Relaxed crystal structures

BaF2 (Fm-3m), relaxed in r2SCAN0:
{"group": "Fm-3m", "cell": {"a": 6.175}, "sites": [["Ba", "4a", 0, 0, 0], ["F", "8c", 0.25, 0.25, 0.25]]}

LiBaF3 (Pm-3m), relaxed in PBE0:
{"group": "Pm-3m", "cell": {"a": 3.993}, "sites": [["Ba", "1a", 0, 0, 0], ["Li", "1b", 0.5, 0.5, 0.5], ["F", "3c", 0, 0.5, 0.5]]}

Ba2ZnF6 (I4/mmm), relaxed in r2SCAN0:
{"group": "I4/mmm", "cell": {"a": 4.095, "c": 15.979}, "sites": [["Ba", "4e", 0, 0, 0.3494], ["Zn", "2a", 0, 0, 0], ["F", "4c", 0, 0.5, 0], ["F", "4e", 0, 0, 0.1207], ["F", "4d", 0, 0.5, 0.25]]}

BaF2 (P4/nmm), relaxed in r2SCAN0:
{"group": "P4/nmm", "origin": 1, "cell": {"a": 3.995, "c": 6.74}, "sites": [["Ba", "2c", 0, 0.5, 0.2428], ["F", "2a", 0, 0, 0], ["F", "2c", 0, 0.5, 0.6354]]}

Ba2CaF6 (I4/mmm), relaxed in r2SCAN0:
{"group": "I4/mmm", "cell": {"a": 4.154, "c": 18.17}, "sites": [["Ba", "4e", 0, 0, 0.3391], ["Ca", "2a", 0, 0, 0], ["F", "8g", 0, 0.5, 0.0724], ["F", "4d", 0, 0.5, 0.25]]}

Ba2MgF6 (Fm-3m), relaxed in r2SCAN0:
{"group": "Fm-3m", "cell": {"a": 8.067}, "sites": [["Ba", "8c", 0.25, 0.25, 0.25], ["Mg", "4a", 0, 0, 0], ["F", "24e", 0.2381, 0, 0]]}

Ba2MgF6 (I4/m), relaxed in r2SCAN0:
{"group": "I4/m", "cell": {"a": 5.725, "c": 8.195}, "sites": [["Ba", "4d", 0, 0.5, 0.25], ["Mg", "2a", 0, 0, 0], ["F", "4e", 0, 0, 0.2356], ["F", "8h", 0.27, 0.2013, 0]]}
